Relaxed structures: P-42m AgIn5Se8(001) on Fd-3m MgAl2O4(100)

2 cells of AgIn5Se8(001) on 2 of MgAl2O4(100), with [100] along [011]; the film is strained by −1.9% and −1.9% in the plane and +2.4% along its normal. The learned potential PET-MAD placed the film on the substrate, for up to three pairs of terminations. DFT then relaxed up to 6 Å on each side of the interface, with the rest of the substrate held and the rest of the film rigid, and the same atoms of each slab alone.

The interface (4 Ag, 36 Al, 20 In, 18 Mg, 72 O and 32 Se atoms), relaxed in r2SCAN+rVV10:
182
Lattice="5.7005 0 0 0 11.401 0 0 0 56" pbc="T T F"
O 1.285 3.203 7.269
O 1.285 8.903 7.269
O 4.088 4.568 7.817
O 4.088 10.269 7.817
Al 5.66 3.941 7.903
Al 5.66 9.642 7.903
Mg 2.751 3.095 8.44
Mg 2.751 8.796 8.44
O 5.614 1.124 9.513
O 5.614 6.825 9.513
O 2.785 1.272 9.619
O 0.094 4.374 9.643
Al 4.183 5.614 9.552
O 2.785 6.973 9.619
O 0.094 10.075 9.643
Al 4.183 11.314 9.552
Al 1.347 0.054 9.877
O 2.715 4.439 9.889
Al 1.347 5.754 9.877
O 2.715 10.139 9.889
Mg 0.008 2.702 10.683
Mg 0.008 8.403 10.683
O 4.086 0.012 11.562
O 4.086 5.713 11.562
O 1.56 0.078 11.681
Al 2.87 1.448 11.706
Al 2.835 4.282 11.726
O 1.56 5.779 11.681
Al 2.87 7.149 11.706
Al 2.835 9.983 11.726
O 1.573 2.844 11.829
O 4.125 2.849 11.806
O 1.573 8.545 11.829
O 4.125 8.55 11.806
Mg 5.639 5.698 12.729
Mg 5.639 11.399 12.729
O 2.85 1.578 13.62
O 2.85 4.122 13.62
O 2.85 7.279 13.62
O 2.85 9.823 13.62
Al 1.425 2.85 13.728
Al 4.275 2.85 13.728
Al 1.425 8.551 13.728
Al 4.275 8.551 13.728
O 0 1.578 13.836
O 0 4.122 13.836
O 0 7.279 13.836
O 0 9.823 13.836
Mg 2.85 0 14.736
Mg 2.85 5.7 14.736
O 1.272 2.85 15.635
O 4.429 2.85 15.635
O 1.272 8.551 15.635
O 4.429 8.551 15.635
Al 0 1.425 15.743
Al 0 4.275 15.743
Al 0 7.126 15.743
Al 0 9.976 15.743
O 1.272 0 15.852
O 4.429 0 15.852
O 1.272 5.7 15.852
O 4.429 5.7 15.852
Mg 2.85 2.85 16.751
Mg 2.85 8.551 16.751
O 0 1.272 17.651
O 0 4.429 17.651
O 0 6.972 17.651
O 0 10.129 17.651
Al 1.425 0 17.759
Al 4.275 0 17.759
Al 1.425 5.7 17.759
Al 4.275 5.7 17.759
O 2.85 1.272 17.867
O 2.85 4.429 17.867
O 2.85 6.972 17.867
O 2.85 10.129 17.867
Mg 0 2.85 18.767
Mg 0 8.551 18.767
O 1.578 0 19.666
O 4.122 0 19.666
O 1.578 5.7 19.666
O 4.122 5.7 19.666
Al 2.85 1.425 19.774
Al 2.85 4.275 19.774
Al 2.85 7.126 19.774
Al 2.85 9.976 19.774
O 1.578 2.85 19.883
O 4.122 2.85 19.883
O 1.578 8.551 19.883
O 4.122 8.551 19.883
Mg 5.695 5.644 20.769
Mg 5.7 11.335 20.781
O 2.862 1.563 21.681
O 2.852 4.128 21.705
O 2.855 7.265 21.673
O 2.852 9.831 21.707
O 5.666 1.559 21.828
Al 1.431 2.837 21.771
Al 4.259 2.856 21.795
O 5.647 7.259 21.814
Al 1.424 8.536 21.775
Al 4.257 8.566 21.804
O 5.696 4.087 21.93
O 0.004 9.787 21.951
Mg 2.974 0.005 22.877
Mg 2.927 5.719 22.869
Al 5.694 1.332 23.637
O 1.279 2.759 23.608
Al 5.65 7.04 23.62
O 1.278 8.398 23.6
O 4.425 2.766 23.828
O 4.412 8.469 23.83
Al 0.037 4.207 23.893
O 4.555 5.626 23.916
O 4.605 11.323 23.948
O 1.387 0.171 24.04
O 1.311 5.804 24.007
Al 0.055 9.861 23.978
Mg 2.689 2.733 24.943
Mg 2.665 8.456 24.994
O 0.766 4.07 25.632
O 0.903 9.717 25.627
Al 1.437 5.673 25.848
Al 1.608 11.289 25.853
O 2.605 1.297 26.233
O 2.55 6.948 26.222
Ag 4.984 3.287 26.989
Se 5.455 6.895 27.355
Se 3.177 9.858 27.439
Se 5.654 0.883 27.512
Se 2.807 4.261 27.77
In 2.025 7.726 28.192
In 2.208 1.824 28.272
In 4.728 5.296 29.25
In 4.672 10.695 29.304
Se 3.33 1.173 30.545
Se 3.189 6.989 30.496
Se 0.354 3.628 30.582
Se 0.501 9.209 30.581
In 1.745 5.298 31.946
In 1.745 10.999 31.946
Se 0.161 1.18 33.282
Se 3.328 3.713 33.28
Se 0.161 6.881 33.282
Se 3.328 9.414 33.28
In 1.745 2.448 34.992
In 4.595 5.296 34.991
In 1.745 8.148 34.992
In 4.595 10.996 34.991
Se 3.021 0.871 36.538
Se 0.471 4.024 36.539
Se 3.021 6.571 36.538
Se 0.471 9.725 36.539
Ag 4.596 2.447 37.945
Ag 4.596 8.147 37.945
Se 0.472 0.868 39.347
Se 3.018 4.025 39.346
Se 0.472 6.569 39.347
Se 3.018 9.725 39.346
In 1.745 2.447 40.893
In 4.595 5.296 40.896
In 1.745 8.147 40.893
In 4.595 10.997 40.896
Se 3.317 1.171 42.604
Se 0.173 3.723 42.606
Se 3.317 6.871 42.604
Se 0.173 9.424 42.606
In 1.745 5.298 43.959
In 1.745 10.999 43.959
Se 0.195 1.192 45.288
Se 3.288 3.697 45.289
Se 0.137 6.851 45.317
Se 3.35 9.438 45.313
In 4.61 5.188 47.018
In 1.748 8.142 46.979
In 4.585 11.095 47.016
In 1.744 2.443 47.066
Se 2.867 6.41 48.548
Se 3.176 1.03 48.602
Se 0.305 3.844 48.606
Se 0.622 9.871 48.55
Ag 4.594 8.14 48.755

The strained slab of P-42m AgIn5Se8(001) alone (4 Ag, 20 In and 32 Se atoms), relaxed in r2SCAN+rVV10:
56
Lattice="5.7005 0 0 0 11.401 0 0 0 35.84" pbc="T T F"
Ag 4.594 2.449 7.113
Se 0.624 0.719 7.316
Se 2.868 4.178 7.319
Se 0.303 6.745 7.259
Se 3.174 9.563 7.266
In 4.61 5.401 8.849
In 1.743 8.147 8.799
In 1.748 2.447 8.889
In 4.584 10.896 8.85
Se 0.139 3.742 10.549
Se 3.348 1.15 10.553
Se 3.284 6.892 10.578
Se 0.198 9.401 10.579
In 1.745 5.293 11.917
In 1.745 10.993 11.917
Se 0.161 1.175 13.253
Se 3.328 3.708 13.252
Se 0.161 6.875 13.253
Se 3.328 9.409 13.252
In 1.745 2.442 14.964
In 4.595 5.29 14.962
In 1.745 8.143 14.964
In 4.595 10.991 14.962
Se 3.02 0.865 16.51
Se 0.471 4.019 16.51
Se 3.02 6.566 16.51
Se 0.471 9.72 16.51
Ag 4.596 2.442 17.917
Ag 4.596 8.142 17.917
Se 0.471 0.863 19.319
Se 3.017 4.02 19.318
Se 0.471 6.564 19.319
Se 3.017 9.72 19.318
In 1.745 2.442 20.865
In 4.595 5.291 20.867
In 1.745 8.142 20.865
In 4.595 10.992 20.867
Se 3.317 1.165 22.575
Se 0.173 3.718 22.578
Se 3.317 6.866 22.575
Se 0.173 9.418 22.578
In 1.745 5.293 23.93
In 1.745 10.993 23.93
Se 0.195 1.187 25.259
Se 3.287 3.692 25.261
Se 0.137 6.846 25.289
Se 3.349 9.432 25.285
In 1.744 2.438 27.038
In 4.609 5.183 26.989
In 1.748 8.137 26.95
In 4.585 11.09 26.988
Se 2.866 6.405 28.52
Se 0.622 9.866 28.522
Se 3.176 1.024 28.573
Se 0.304 3.839 28.578
Ag 4.593 8.135 28.727
